Relaxed surfaces of Ba2Nb5O9 (P4/mmm)

Miller indices refer to the conventional cell with roughly a = 4.2 Å, c = 12.2 Å. A slab's termination, or an adsorbate's site, needn't be the most stable one. Unless it was free, the lattice is the bulk crystal's, which may come from another functional.

A (001) slab with N added as an adsorbate (4 Ba, 1 N, 10 Nb and 18 O atoms), relaxed in RPBE with the first 20 atoms held:
33
Lattice="4.2263 4.2263 0 -4.2263 4.2263 0 0 0 26.2305" pbc="T T F"
O -2.113 2.113 6.747
O 2.113 2.113 6.747
Ba 0 0 6.826
Ba 0 4.226 6.826
Nb -2.113 2.113 8.713
O 0 2.113 8.696
Nb 2.113 2.113 8.713
O -2.113 4.226 8.696
O 2.113 4.226 8.696
O 0 6.339 8.696
O -2.113 2.113 10.729
O 2.113 2.113 10.729
Ba 0 0 10.825
Ba 0 4.226 10.825
O 0 2.113 12.82
O -2.113 4.226 12.82
O 2.113 4.226 12.82
O 0 6.339 12.82
Nb -2.113 2.113 12.931
Nb 2.113 2.113 12.931
O 0 0 14.949
O 0 4.226 14.95
Nb -0.059 2.113 14.983
Nb -2.113 4.167 14.983
Nb 2.113 4.285 14.982
Nb 0.059 6.34 14.982
O -0.028 2.113 17.008
O -2.113 4.198 17.008
O 2.113 4.255 17.008
O 0.029 6.339 17.008
Nb 2.113 6.339 17.025
Nb 2.113 2.113 17.576
N 2.111 2.111 19.262

A (001) slab (4 Ba, 10 Nb and 18 O atoms), relaxed in RPBE with the first 20 atoms held:
32
Lattice="4.2263 4.2263 0 -4.2263 4.2263 0 0 0 26.2305" pbc="T T F"
O -2.113 2.113 6.747
O 2.113 2.113 6.747
Ba 0 0 6.826
Ba 0 4.226 6.826
Nb -2.113 2.113 8.713
O 0 2.113 8.696
Nb 2.113 2.113 8.713
O -2.113 4.226 8.696
O 2.113 4.226 8.696
O 0 6.339 8.696
O -2.113 2.113 10.729
O 2.113 2.113 10.729
Ba 0 0 10.825
Ba 0 4.226 10.825
O 0 2.113 12.82
O -2.113 4.226 12.82
O 2.113 4.226 12.82
O 0 6.339 12.82
Nb -2.113 2.113 12.931
Nb 2.113 2.113 12.931
O 0 0 14.921
O 0 4.226 14.921
Nb 0 2.113 14.985
Nb -2.113 4.226 14.985
Nb 2.113 4.226 14.985
Nb 0 6.339 14.985
Nb -2.113 2.113 16.95
O 0 2.113 17.049
Nb 2.113 2.113 16.95
O -2.113 4.226 17.049
O 2.113 4.226 17.049
O 0 6.339 17.049
